Relaxed structures from a DFT study of Si at the coincidence interface of Mo(110) with Ru(0001)

They can include metastable forms and reference structures, such as a clean host or a free molecule. Learned potentials proposed many of the starting structures, and made any amorphous part.

A periodic cell (Mo89Ru64Si), relaxed in r2SCAN with the first 31 atoms held:
154
Lattice="-5.4571 -7.7175 0 11.8238 -2.5725 0 -0.0549 -0.0776 21.9907" pbc="T T T"
Ru -0.762 -8.306 18.39
Ru -5.352 -7.652 18.4
Ru 6.519 -7.525 18.443
Ru 1.784 -7.045 18.424
Ru 4.373 -6.079 18.427
Ru -0.421 -5.485 18.424
Ru 6.842 -4.699 18.4
Ru 9.372 -3.754 18.443
Ru 4.514 -3.25 18.439
Ru -0.374 -2.723 18.427
Ru 2.247 -1.646 18.439
Ru 4.053 -8.742 18.524
Ru -2.884 -6.584 18.488
Ru 9.046 -6.485 18.524
Ru 7.026 -2.016 18.488
Ru 2.083 -4.283 18.559
Mo -3.232 -7.916 20.695
Mo 2.267 -7.928 20.73
Mo 4.991 -7.882 20.741
Mo 7.729 -7.918 20.704
Mo -0.415 -7.815 20.73
Mo 1.317 -5.367 20.724
Mo 6.768 -5.431 20.709
Mo -1.415 -5.324 20.73
Mo 4.039 -5.251 20.724
Mo 9.545 -5.314 20.741
Mo 0.518 -2.761 20.724
Mo 5.887 -2.788 20.695
Mo 11.262 -2.821 20.709
Mo 3.181 -2.73 20.727
Mo 8.598 -2.744 20.704
Mo 1.396 -9.119 0.952
Mo 4.119 -9.124 0.96
Mo 6.847 -9.128 0.957
Mo 5.94 -6.552 0.967
Mo -2.248 -6.544 0.951
Mo 0.49 -6.538 0.984
Mo 3.21 -6.537 0.967
Mo 8.664 -6.55 0.961
Mo -0.414 -3.974 0.965
Mo 2.308 -3.964 0.973
Mo 5.037 -3.97 0.956
Mo 7.751 -3.978 0.952
Mo 10.483 -3.978 0.968
Mo 1.396 -1.393 0.956
Mo 4.129 -1.389 0.954
Mo -3.151 -7.834 3.191
Mo -0.424 -7.827 3.186
Mo 2.308 -7.833 3.189
Mo 5.03 -7.833 3.188
Mo 7.76 -7.837 3.188
Mo -1.339 -5.256 3.189
Mo 1.399 -5.258 3.195
Mo 4.127 -5.257 3.189
Mo 6.851 -5.265 3.184
Mo 9.582 -5.261 3.182
Mo 0.487 -2.681 3.192
Mo 3.217 -2.681 3.19
Mo 5.938 -2.685 3.19
Mo 8.669 -2.691 3.186
Mo 11.397 -2.689 3.184
Mo 1.393 -9.119 5.411
Mo 4.126 -9.122 5.413
Mo 6.849 -9.124 5.411
Mo -2.244 -6.547 5.42
Mo 0.487 -6.544 5.415
Mo 3.223 -6.548 5.431
Mo 5.941 -6.549 5.418
Mo 8.671 -6.549 5.416
Mo -0.42 -3.972 5.42
Mo 2.31 -3.97 5.422
Mo 5.035 -3.974 5.419
Mo 7.757 -3.976 5.415
Mo 10.486 -3.981 5.417
Mo 1.392 -1.398 5.42
Mo 4.118 -1.392 5.438
Mo -0.414 -7.829 7.623
Mo 2.305 -7.828 7.64
Mo 5.048 -7.849 7.641
Mo 7.763 -7.833 7.635
Mo -1.329 -5.253 7.638
Mo 6.852 -5.272 7.642
Mo 9.584 -5.261 7.623
Mo 1.403 -5.25 7.645
Mo 0.492 -2.687 7.648
Mo 8.66 -2.688 7.628
Mo -3.179 -7.815 7.671
Mo 4.128 -5.255 7.654
Mo 3.226 -2.681 7.657
Mo 5.944 -2.689 7.656
Mo 11.396 -2.695 7.66
Mo 4.132 -9.084 9.841
Mo 0.463 -6.575 9.834
Mo 7.753 -3.995 9.847
Mo 1.425 -9.173 9.876
Si 6.872 -9.189 9.86
Mo 5.974 -6.676 9.862
Mo -2.28 -6.537 9.863
Mo 3.235 -6.496 9.873
Mo 8.709 -6.533 9.867
Mo 2.305 -3.978 9.899
Mo 5.028 -4.01 9.892
Mo 10.395 -3.991 9.851
Mo -0.365 -3.948 9.877
Mo 1.387 -1.432 9.883
Mo 4.177 -1.3 9.855
Ru 8.105 -7.737 12.043
Ru 1.149 -5.583 12.039
Ru 8.63 -2.353 12.038
Ru 5.682 -8.863 12.06
Ru 0.811 -8.305 12.15
Ru -3.894 -7.824 12.062
Ru -1.299 -6.822 12.147
Ru 3.641 -4.583 12.142
Ru 6.173 -3.358 12.102
Ru 1.273 -2.914 12.145
Ru 3.747 -1.928 12.149
Ru 3.381 -7.351 12.162
Ru 5.842 -6 12.181
Ru 8.386 -4.997 12.163
Ru -1.235 -4.075 12.171
Ru -0.818 -1.32 12.193
Ru 6.382 -10.25 14.233
Ru -0.735 -8.269 14.234
Ru 6.552 -7.551 14.233
Ru 1.795 -7.063 14.228
Ru -2.942 -6.592 14.24
Ru -0.446 -5.484 14.234
Ru 9.335 -3.718 14.246
Ru 7.046 -2.061 14.243
Ru 2.202 -1.604 14.231
Ru 4.094 -8.746 14.256
Ru 9.032 -6.48 14.265
Ru 4.291 -5.999 14.261
Ru 6.832 -4.792 14.258
Ru 2.049 -4.33 14.272
Ru 4.55 -3.271 14.253
Ru -0.273 -2.773 14.262
Ru 5.651 -8.841 16.336
Ru 0.871 -8.359 16.329
Ru -3.836 -7.88 16.299
Ru 8.136 -7.755 16.314
Ru 3.369 -7.295 16.346
Ru -1.363 -6.783 16.326
Ru 5.916 -6.094 16.334
Ru 1.144 -5.609 16.297
Ru 8.423 -5.017 16.339
Ru 3.625 -4.559 16.339
Ru -1.184 -4.074 16.349
Ru 10.927 -3.838 16.331
Ru 6.121 -3.335 16.303
Ru 1.307 -2.915 16.334
Ru 8.618 -2.295 16.314
Ru 3.802 -1.841 16.305

A periodic cell (Mo90Ru64Si), relaxed in r2SCAN with the first 31 atoms held:
155
Lattice="-5.4571 -7.7175 0 11.8238 -2.5725 0 -0.0549 -0.0776 21.9907" pbc="T T T"
Ru -0.762 -8.306 18.39
Ru -5.352 -7.652 18.4
Ru 6.519 -7.525 18.443
Ru 1.784 -7.045 18.424
Ru 4.373 -6.079 18.427
Ru -0.421 -5.485 18.424
Ru 6.842 -4.699 18.4
Ru 9.372 -3.754 18.443
Ru 4.514 -3.25 18.439
Ru -0.374 -2.723 18.427
Ru 2.247 -1.646 18.439
Ru 4.053 -8.742 18.524
Ru -2.884 -6.584 18.488
Ru 9.046 -6.485 18.524
Ru 7.026 -2.016 18.488
Ru 2.083 -4.283 18.559
Mo -3.232 -7.916 20.695
Mo 2.267 -7.928 20.73
Mo 4.991 -7.882 20.741
Mo 7.729 -7.918 20.704
Mo -0.415 -7.815 20.73
Mo 1.317 -5.367 20.724
Mo 6.768 -5.431 20.709
Mo -1.415 -5.324 20.73
Mo 4.039 -5.251 20.724
Mo 9.545 -5.314 20.741
Mo 0.518 -2.761 20.724
Mo 5.887 -2.788 20.695
Mo 11.262 -2.821 20.709
Mo 3.181 -2.73 20.727
Mo 8.598 -2.744 20.704
Mo 1.41 -9.087 0.943
Mo 4.133 -9.093 0.949
Mo 6.862 -9.096 0.945
Mo -2.234 -6.514 0.942
Mo 5.05 -3.936 0.944
Mo 7.767 -3.948 0.944
Mo 1.409 -1.362 0.944
Mo 4.142 -1.357 0.945
Mo 0.503 -6.504 0.972
Mo 3.223 -6.505 0.958
Mo 5.954 -6.52 0.955
Mo 8.678 -6.518 0.952
Mo -0.404 -3.941 0.958
Mo 2.32 -3.932 0.962
Mo 10.498 -3.944 0.959
Mo -3.125 -7.772 3.172
Mo -0.397 -7.768 3.168
Mo 2.328 -7.769 3.168
Mo 5.057 -7.774 3.167
Mo 7.789 -7.776 3.165
Mo -1.307 -5.197 3.173
Mo 1.419 -5.196 3.178
Mo 4.148 -5.194 3.166
Mo 6.875 -5.2 3.161
Mo 9.61 -5.2 3.168
Mo 0.513 -2.622 3.174
Mo 3.241 -2.619 3.17
Mo 5.965 -2.621 3.167
Mo 8.695 -2.627 3.167
Mo 11.426 -2.632 3.161
Mo 1.43 -9.024 5.392
Mo 4.163 -9.024 5.383
Mo 6.896 -9.035 5.389
Mo -2.196 -6.464 5.392
Mo 0.522 -6.454 5.405
Mo 5.982 -6.455 5.371
Mo 8.718 -6.46 5.382
Mo 3.249 -6.45 5.393
Mo -0.382 -3.881 5.404
Mo 2.337 -3.877 5.397
Mo 5.065 -3.876 5.385
Mo 7.803 -3.877 5.377
Mo 10.531 -3.885 5.399
Mo 1.432 -1.311 5.402
Mo 4.161 -1.306 5.404
Mo 6.919 -5.138 7.55
Mo -3.096 -7.724 7.637
Mo -0.373 -7.717 7.623
Mo 2.362 -7.709 7.626
Mo 5.085 -7.723 7.576
Mo 7.837 -7.73 7.575
Mo -1.28 -5.139 7.637
Mo 1.443 -5.138 7.633
Mo 4.165 -5.134 7.583
Mo 9.64 -5.136 7.61
Mo 0.536 -2.568 7.638
Mo 3.26 -2.56 7.631
Mo 5.994 -2.559 7.608
Mo 8.724 -2.551 7.609
Mo 11.451 -2.572 7.621
Mo 6.041 -6.459 9.648
Mo 6.925 -8.996 9.812
Mo 3.3 -6.356 9.826
Mo 8.754 -6.403 9.817
Mo 5.057 -3.851 9.78
Mo 7.811 -3.804 9.763
Mo 1.515 -8.988 9.883
Mo 4.21 -8.927 9.878
Mo 0.506 -6.467 9.855
Mo -2.222 -6.407 9.867
Mo -0.317 -3.785 9.877
Mo 2.363 -3.846 9.874
Mo 10.468 -3.795 9.864
Mo 1.44 -1.311 9.898
Mo 4.252 -1.213 9.865
Si 6.721 -5.103 11.568
Ru 8.027 -7.718 11.983
Ru 8.649 -2.379 12.019
Ru 5.739 -9.174 12.11
Ru -3.837 -7.791 12.113
Ru 3.046 -7.383 12.078
Ru 1.153 -5.58 12.097
Ru 8.864 -5.047 12.14
Ru 3.668 -4.635 12.082
Ru -1.226 -4.282 12.13
Ru 5.936 -3.037 12.07
Ru 3.619 -1.958 12.132
Ru 0.7 -8.267 12.198
Ru -1.357 -6.847 12.198
Ru 5.419 -6.755 12.223
Ru 1.33 -3.007 12.184
Ru -0.644 -1.458 12.21
Ru 6.802 -4.862 14.06
Ru 4.044 -8.75 14.242
Ru 4.511 -3.299 14.234
Ru 7.042 -2.086 14.229
Ru -0.784 -8.299 14.288
Ru 6.593 -7.669 14.27
Ru 1.734 -7.08 14.277
Ru -2.958 -6.584 14.281
Ru 4.2 -6.012 14.291
Ru -0.455 -5.53 14.271
Ru 2.068 -4.368 14.301
Ru -2.771 -3.938 14.275
Ru 9.365 -3.714 14.255
Ru -0.265 -2.854 14.304
Ru 2.197 -1.652 14.284
Ru 0.038 -0.066 14.291
Ru 5.634 -8.868 16.343
Ru 0.861 -8.392 16.336
Ru -3.827 -7.898 16.331
Ru 5.91 -6.11 16.296
Ru 1.136 -5.622 16.334
Ru 8.394 -5.024 16.305
Ru 6.119 -3.386 16.262
Ru 8.611 -2.306 16.319
Ru 3.8 -1.874 16.316
Ru -0.906 -1.301 16.349
Ru 8.139 -7.757 16.352
Ru 3.359 -7.31 16.354
Ru -1.369 -6.801 16.353
Ru 3.629 -4.567 16.375
Ru -1.198 -4.095 16.36
Ru 1.304 -2.944 16.361

A slab (Mo89Ru64Si), relaxed in r2SCAN with the first 31 atoms held:
154
Lattice="-5.4571 -7.7175 0 11.8238 -2.5725 0 0 0 32.57" pbc="T T F"
Ru -0.761 -8.306 12.695
Ru -5.352 -7.652 12.705
Ru 6.519 -7.525 12.748
Ru 1.785 -7.045 12.729
Ru 4.373 -6.079 12.733
Ru -0.421 -5.485 12.729
Ru 6.843 -4.699 12.705
Ru 9.372 -3.754 12.748
Ru 4.515 -3.25 12.744
Ru -0.373 -2.723 12.733
Ru 2.247 -1.647 12.744
Ru 4.053 -8.742 12.829
Ru -2.884 -6.584 12.793
Ru 9.047 -6.485 12.829
Ru 7.027 -2.016 12.793
Ru 2.083 -4.283 12.865
Mo -3.232 -7.916 15
Mo 2.268 -7.928 15.035
Mo 4.991 -7.882 15.046
Mo 7.729 -7.918 15.009
Mo -0.414 -7.815 15.035
Mo 1.317 -5.367 15.029
Mo 6.769 -5.432 15.014
Mo -1.415 -5.324 15.035
Mo 4.04 -5.251 15.029
Mo 9.545 -5.314 15.046
Mo 0.519 -2.761 15.029
Mo 5.887 -2.788 15
Mo 11.263 -2.821 15.014
Mo 3.182 -2.73 15.032
Mo 8.598 -2.745 15.009
Ru 5.663 -8.871 6.511
Ru 0.883 -8.382 6.51
Ru -3.888 -7.896 6.504
Ru 8.157 -7.74 6.502
Ru 3.388 -7.262 6.511
Ru -1.378 -6.783 6.51
Ru 5.892 -6.131 6.518
Ru 1.119 -5.647 6.507
Ru 8.392 -5.009 6.512
Ru 3.622 -4.539 6.501
Ru -1.158 -4.049 6.51
Ru 10.896 -3.881 6.517
Ru 6.125 -3.402 6.503
Ru 1.332 -2.922 6.501
Ru 8.626 -2.282 6.502
Ru 3.842 -1.798 6.501
Ru 4.069 -8.708 8.544
Ru -0.704 -8.227 8.518
Ru 6.581 -7.569 8.536
Ru 1.802 -7.083 8.524
Ru -2.963 -6.595 8.53
Ru 4.302 -5.974 8.53
Ru -0.46 -5.483 8.524
Ru 6.815 -4.827 8.519
Ru 2.04 -4.348 8.531
Ru -2.748 -3.888 8.544
Ru 9.313 -3.712 8.536
Ru 4.531 -3.246 8.519
Ru -0.249 -2.757 8.529
Ru 7.045 -2.096 8.53
Ru 2.247 -1.632 8.518
Ru -0.004 -0.005 8.519
Ru 5.652 -8.851 10.637
Ru 0.877 -8.368 10.634
Ru -3.838 -7.896 10.604
Ru 8.15 -7.75 10.629
Ru 3.375 -7.274 10.642
Ru -1.365 -6.781 10.634
Ru 5.911 -6.1 10.632
Ru 1.142 -5.616 10.607
Ru 8.411 -5.015 10.637
Ru 3.626 -4.551 10.639
Ru -1.166 -4.063 10.642
Ru 6.111 -3.355 10.604
Ru 1.318 -2.92 10.639
Ru 8.619 -2.291 10.629
Ru 3.819 -1.828 10.597
Ru -0.905 -1.281 10.632
Mo 6.792 -9.202 17.247
Mo -2.299 -6.624 17.236
Mo 5.882 -6.623 17.25
Mo 7.698 -4.056 17.245
Mo 4.983 -4.046 17.25
Mo 1.342 -1.47 17.247
Mo 4.074 -1.466 17.247
Mo 6.797 -1.479 17.244
Mo 4.065 -9.199 17.253
Mo 0.433 -6.616 17.277
Mo 3.156 -6.615 17.26
Mo 8.609 -6.627 17.256
Mo 10.43 -4.052 17.259
Mo -0.472 -4.049 17.258
Mo 2.253 -4.043 17.263
Mo -3.21 -7.908 19.479
Mo -0.478 -7.906 19.471
Mo 2.249 -7.911 19.474
Mo 4.977 -7.909 19.478
Mo 7.705 -7.912 19.459
Mo -1.394 -5.332 19.478
Mo 1.342 -5.336 19.479
Mo 4.068 -5.332 19.474
Mo 6.795 -5.341 19.473
Mo 9.525 -5.334 19.474
Mo 0.435 -2.763 19.472
Mo 3.162 -2.76 19.473
Mo 5.886 -2.762 19.474
Mo 8.608 -2.763 19.47
Mo 11.34 -2.768 19.468
Mo 4.066 -9.19 21.694
Mo 6.799 -9.191 21.704
Mo -2.301 -6.623 21.702
Mo 0.43 -6.622 21.704
Mo 3.157 -6.622 21.708
Mo 5.888 -6.622 21.702
Mo 8.61 -6.624 21.704
Mo -0.477 -4.055 21.697
Mo 10.434 -4.051 21.677
Mo 2.242 -4.044 21.716
Mo 4.978 -4.049 21.703
Mo 7.702 -4.048 21.697
Mo 1.342 -1.475 21.695
Mo 4.068 -1.478 21.708
Mo 6.801 -1.482 21.713
Mo -3.203 -7.91 23.95
Mo 4.973 -7.905 23.95
Mo 9.519 -5.35 23.902
Mo -1.386 -5.34 23.949
Mo 3.16 -2.76 23.95
Mo 11.349 -2.748 23.902
Mo -0.478 -7.91 23.953
Mo 2.252 -7.908 23.951
Mo 7.706 -7.908 23.951
Mo 1.336 -5.334 23.952
Mo 4.064 -5.335 23.954
Mo 6.79 -5.333 23.95
Mo 5.885 -2.766 23.953
Mo 8.65 -2.789 23.95
Mo 0.394 -2.739 23.952
Mo 4.067 -9.211 26.043
Mo -0.48 -4.032 26.044
Mo 7.725 -4.035 26.044
Mo 1.322 -1.495 26.044
Mo 6.774 -9.213 26.062
Mo -2.297 -6.627 26.063
Mo 0.422 -6.633 26.076
Mo 3.165 -6.611 26.074
Mo 5.885 -6.617 26.064
Mo 8.636 -6.603 26.062
Mo 4.966 -4.058 26.08
Mo 2.245 -4.044 26.064
Si 10.435 -4.049 26.083
Mo 4.078 -1.469 26.08
Mo 6.796 -1.485 26.062

A slab (Mo90Ru64Si), relaxed in r2SCAN with the first 31 atoms held:
155
Lattice="-5.4571 -7.7175 0 11.8238 -2.5725 0 0 0 32.57" pbc="T T F"
Ru -0.761 -8.306 12.695
Ru -5.352 -7.652 12.705
Ru 6.519 -7.525 12.748
Ru 1.785 -7.045 12.729
Ru 4.373 -6.079 12.733
Ru -0.421 -5.485 12.729
Ru 6.843 -4.699 12.705
Ru 9.372 -3.754 12.748
Ru 4.515 -3.25 12.744
Ru -0.373 -2.723 12.733
Ru 2.247 -1.647 12.744
Ru 4.053 -8.742 12.829
Ru -2.884 -6.584 12.793
Ru 9.047 -6.485 12.829
Ru 7.027 -2.016 12.793
Ru 2.083 -4.283 12.865
Mo -3.232 -7.916 15
Mo 2.268 -7.928 15.035
Mo 4.991 -7.882 15.046
Mo 7.729 -7.918 15.009
Mo -0.414 -7.815 15.035
Mo 1.317 -5.367 15.029
Mo 6.769 -5.432 15.014
Mo -1.415 -5.324 15.035
Mo 4.04 -5.251 15.029
Mo 9.545 -5.314 15.046
Mo 0.519 -2.761 15.029
Mo 5.887 -2.788 15
Mo 11.263 -2.821 15.014
Mo 3.182 -2.73 15.032
Mo 8.598 -2.745 15.009
Ru 5.663 -8.871 6.512
Ru 0.883 -8.382 6.511
Ru -3.888 -7.896 6.505
Ru 8.157 -7.739 6.502
Ru 3.388 -7.262 6.511
Ru -1.378 -6.783 6.511
Ru 5.892 -6.131 6.518
Ru 1.119 -5.647 6.507
Ru 8.392 -5.009 6.513
Ru 3.622 -4.539 6.502
Ru -1.158 -4.049 6.511
Ru 10.896 -3.881 6.518
Ru 6.125 -3.402 6.504
Ru 1.332 -2.921 6.501
Ru 8.626 -2.281 6.502
Ru 3.842 -1.798 6.502
Ru 4.069 -8.708 8.544
Ru -0.704 -8.227 8.518
Ru 6.581 -7.569 8.537
Ru 1.802 -7.082 8.524
Ru -2.963 -6.594 8.53
Ru 4.302 -5.974 8.53
Ru -0.46 -5.482 8.524
Ru 6.815 -4.826 8.519
Ru 2.04 -4.347 8.532
Ru -2.748 -3.888 8.544
Ru 9.313 -3.712 8.536
Ru 4.531 -3.246 8.519
Ru -0.248 -2.756 8.529
Ru 7.045 -2.095 8.53
Ru 2.247 -1.632 8.519
Ru -0.004 -0.004 8.519
Ru 5.651 -8.851 10.637
Ru 0.877 -8.367 10.634
Ru -3.839 -7.895 10.604
Ru 8.15 -7.75 10.629
Ru 3.374 -7.274 10.642
Ru -1.364 -6.781 10.634
Ru 5.91 -6.1 10.632
Ru 1.142 -5.616 10.608
Ru 8.411 -5.015 10.637
Ru 3.626 -4.55 10.639
Ru -1.166 -4.063 10.642
Ru 6.111 -3.354 10.604
Ru 1.318 -2.92 10.639
Ru 8.619 -2.291 10.629
Ru 3.819 -1.828 10.598
Ru -0.904 -1.281 10.632
Mo 6.791 -9.204 17.247
Mo -2.303 -6.62 17.244
Mo 7.7 -4.056 17.244
Mo 4.983 -4.046 17.247
Mo 1.342 -1.47 17.247
Mo 4.075 -1.465 17.245
Mo 6.799 -1.479 17.243
Mo 4.066 -9.2 17.252
Mo 0.433 -6.616 17.276
Mo 3.158 -6.615 17.258
Mo 5.887 -6.626 17.257
Mo 8.611 -6.625 17.255
Mo 10.431 -4.052 17.254
Mo -0.472 -4.048 17.258
Mo 2.252 -4.042 17.262
Mo -3.207 -7.906 19.477
Mo -0.478 -7.905 19.469
Mo 2.252 -7.909 19.472
Mo 4.978 -7.905 19.476
Mo 7.706 -7.911 19.473
Mo -1.394 -5.334 19.475
Mo 1.34 -5.337 19.477
Mo 4.07 -5.332 19.472
Mo 6.793 -5.34 19.471
Mo 9.523 -5.338 19.473
Mo 0.431 -2.759 19.473
Mo 3.163 -2.758 19.471
Mo 5.886 -2.763 19.473
Mo 8.614 -2.766 19.47
Mo 11.343 -2.762 19.466
Mo 1.334 -9.191 21.701
Mo 4.065 -9.188 21.699
Mo 6.798 -9.194 21.703
Mo -2.298 -6.623 21.706
Mo 0.43 -6.621 21.701
Mo 3.159 -6.622 21.705
Mo 5.887 -6.622 21.706
Mo 8.613 -6.62 21.703
Mo -0.475 -4.055 21.701
Mo 2.254 -4.052 21.704
Mo 10.435 -4.05 21.704
Mo 4.98 -4.049 21.7
Mo 7.701 -4.046 21.699
Mo 1.345 -1.476 21.697
Mo 4.068 -1.476 21.705
Mo 2.244 -7.902 23.944
Mo 7.707 -7.907 23.943
Mo 1.346 -5.339 23.945
Mo 9.534 -5.323 23.919
Mo 0.442 -2.77 23.943
Mo 3.166 -2.768 23.941
Mo 5.882 -2.757 23.944
Mo 8.605 -2.755 23.942
Mo 11.336 -2.774 23.919
Mo -3.208 -7.912 23.952
Mo -0.492 -7.9 23.954
Mo 4.974 -7.913 23.952
Mo -1.385 -5.331 23.951
Mo 4.081 -5.344 23.955
Mo 6.797 -5.329 23.951
Mo 10.434 -4.048 26.026
Mo 6.756 -9.257 26.075
Mo 1.331 -9.184 26.07
Mo 4.048 -9.181 26.068
Mo 0.423 -6.62 26.079
Mo 3.168 -6.621 26.077
Mo 8.658 -6.556 26.075
Mo -0.457 -4.06 26.066
Mo 2.258 -4.059 26.073
Mo 4.979 -4.053 26.078
Mo 7.685 -4.031 26.066
Mo 1.363 -1.495 26.065
Mo 4.068 -1.47 26.079
Mo -2.319 -6.61 26.158
Mo 5.909 -6.632 26.16
Si 7.708 -7.907 27.849

A slab (Mo90Ru64Si), relaxed in r2SCAN with the first 31 atoms held:
155
Lattice="-5.4571 -7.7175 0 11.8238 -2.5725 0 0 0 32.57" pbc="T T F"
Ru -0.761 -8.306 12.695
Ru -5.352 -7.652 12.705
Ru 6.519 -7.525 12.748
Ru 1.785 -7.045 12.729
Ru 4.373 -6.079 12.733
Ru -0.421 -5.485 12.729
Ru 6.843 -4.699 12.705
Ru 9.372 -3.754 12.748
Ru 4.515 -3.25 12.744
Ru -0.373 -2.723 12.733
Ru 2.247 -1.647 12.744
Ru 4.053 -8.742 12.829
Ru -2.884 -6.584 12.793
Ru 9.047 -6.485 12.829
Ru 7.027 -2.016 12.793
Ru 2.083 -4.283 12.865
Mo -3.232 -7.916 15
Mo 2.268 -7.928 15.035
Mo 4.991 -7.882 15.046
Mo 7.729 -7.918 15.009
Mo -0.414 -7.815 15.035
Mo 1.317 -5.367 15.029
Mo 6.769 -5.432 15.014
Mo -1.415 -5.324 15.035
Mo 4.04 -5.251 15.029
Mo 9.545 -5.314 15.046
Mo 0.519 -2.761 15.029
Mo 5.887 -2.788 15
Mo 11.263 -2.821 15.014
Mo 3.182 -2.73 15.032
Mo 8.598 -2.745 15.009
Si 7.053 -2.094 4.893
Ru 8.78 -2.297 6.449
Ru 5.667 -8.883 6.51
Ru 0.821 -8.255 6.462
Ru -3.884 -7.902 6.507
Ru 8.157 -7.725 6.5
Ru 3.407 -7.239 6.51
Ru -1.371 -6.78 6.507
Ru 5.909 -6.139 6.516
Ru 1.108 -5.653 6.506
Ru 8.418 -5.048 6.511
Ru 3.612 -4.528 6.498
Ru -1.167 -4.047 6.513
Ru 10.9 -3.874 6.514
Ru 6.036 -3.508 6.454
Ru 1.352 -2.919 6.498
Ru 3.799 -1.792 6.501
Ru 4.069 -8.699 8.544
Ru -0.718 -8.229 8.525
Ru 6.586 -7.572 8.542
Ru 1.811 -7.079 8.524
Ru -2.966 -6.589 8.529
Ru 4.307 -5.97 8.526
Ru -0.464 -5.481 8.527
Ru 6.824 -4.83 8.518
Ru 2.037 -4.347 8.536
Ru -2.748 -3.891 8.543
Ru 9.316 -3.723 8.541
Ru 4.518 -3.24 8.521
Ru -0.24 -2.758 8.528
Ru 7.044 -2.099 8.517
Ru 2.24 -1.633 8.521
Ru -0.001 -0.007 8.523
Ru 5.651 -8.853 10.637
Ru 0.879 -8.371 10.622
Ru -3.839 -7.894 10.608
Ru 8.153 -7.749 10.633
Ru -1.366 -6.781 10.634
Ru 5.91 -6.097 10.633
Ru 1.142 -5.618 10.606
Ru 8.41 -5.013 10.649
Ru 3.628 -4.553 10.639
Ru -1.166 -4.064 10.644
Ru 6.111 -3.352 10.593
Ru 1.315 -2.919 10.644
Ru 8.616 -2.289 10.618
Ru 3.821 -1.833 10.608
Ru -0.902 -1.282 10.632
Ru 3.371 -7.275 10.653
Mo 6.792 -9.203 17.245
Mo -2.302 -6.62 17.243
Mo 7.7 -4.056 17.245
Mo 4.983 -4.045 17.247
Mo 1.342 -1.47 17.248
Mo 4.076 -1.465 17.245
Mo 6.799 -1.479 17.243
Mo 4.067 -9.199 17.253
Mo 0.434 -6.616 17.275
Mo 3.156 -6.614 17.258
Mo 5.886 -6.625 17.255
Mo 8.611 -6.625 17.253
Mo 10.431 -4.052 17.256
Mo -0.472 -4.047 17.258
Mo 2.252 -4.042 17.262
Mo -3.208 -7.907 19.474
Mo -0.478 -7.905 19.468
Mo 2.253 -7.911 19.474
Mo 4.978 -7.907 19.474
Mo 7.706 -7.911 19.47
Mo -1.393 -5.333 19.473
Mo 1.34 -5.335 19.479
Mo 4.069 -5.332 19.472
Mo 6.795 -5.339 19.469
Mo 9.526 -5.334 19.474
Mo 0.433 -2.76 19.473
Mo 3.163 -2.758 19.472
Mo 5.888 -2.763 19.474
Mo 8.613 -2.764 19.47
Mo 11.341 -2.766 19.468
Mo 1.338 -9.194 21.7
Mo 4.07 -9.194 21.702
Mo 6.796 -9.193 21.703
Mo -2.297 -6.623 21.7
Mo 0.43 -6.621 21.702
Mo 3.159 -6.621 21.706
Mo 5.886 -6.621 21.701
Mo 8.615 -6.621 21.703
Mo -0.48 -4.049 21.705
Mo 2.25 -4.048 21.703
Mo 4.98 -4.049 21.701
Mo 7.708 -4.049 21.703
Mo 10.435 -4.05 21.701
Mo 1.339 -1.474 21.701
Mo 4.068 -1.477 21.706
Mo -3.208 -7.907 23.945
Mo -0.48 -7.909 23.945
Mo 2.249 -7.908 23.945
Mo 4.978 -7.909 23.946
Mo 7.706 -7.907 23.943
Mo -1.389 -5.335 23.945
Mo 1.34 -5.333 23.946
Mo 4.068 -5.335 23.946
Mo 6.797 -5.335 23.946
Mo 9.525 -5.336 23.945
Mo 0.43 -2.763 23.946
Mo 3.159 -2.763 23.943
Mo 5.888 -2.762 23.946
Mo 8.616 -2.762 23.944
Mo 11.345 -2.762 23.946
Mo 1.34 -9.194 26.068
Mo 4.07 -9.193 26.069
Mo 6.796 -9.193 26.068
Mo -2.299 -6.621 26.067
Mo 0.43 -6.621 26.069
Mo 3.159 -6.621 26.066
Mo 5.889 -6.622 26.068
Mo 8.617 -6.62 26.069
Mo 2.248 -4.05 26.07
Mo -0.479 -4.048 26.067
Mo 4.977 -4.048 26.067
Mo 7.707 -4.05 26.068
Mo 10.434 -4.048 26.068
Mo 1.341 -1.477 26.067
Mo 4.069 -1.476 26.067
